Relaxed point defects in Nb5Sn3Cu (P63/mcm)

Each is one defect in a periodic cell, named by the atoms that it adds and removes. Nearby atoms may have rearranged, and its site needn't be the most stable one. Unless it was free, the lattice is the bulk crystal's, which may come from another functional.

One interstitial O atom (Cu2Nb10OSn6), relaxed in r2SCAN with the lattice free:
19
Lattice="0 0 -5.5878 -8.4629 -0.1159 0 -4.1304 7.1614 0" pbc="T T T"
Nb -4.094 2.497 -5.57
Nb -8.394 4.738 -5.568
Cu -12.506 7.02 -5.507
Nb -6.104 -0.016 -4.194
Sn -3.221 -0.023 -4.194
Nb -9.527 1.826 -4.194
Sn -6.748 2.732 -4.194
Sn -10.961 4.377 -4.194
Nb -5.276 5.238 -4.194
Cu -12.506 7.02 -2.88
Nb -4.094 2.497 -2.818
Nb -8.394 4.738 -2.82
O -3.8 1.033 -1.4
Nb -7.309 1.795 -1.4
Sn -9.923 2.723 -1.4
Sn -5.921 4.295 -1.4
Nb -3.269 5.082 -1.4
Sn -9.611 6.882 -1.4
Nb -6.183 7.128 -1.4
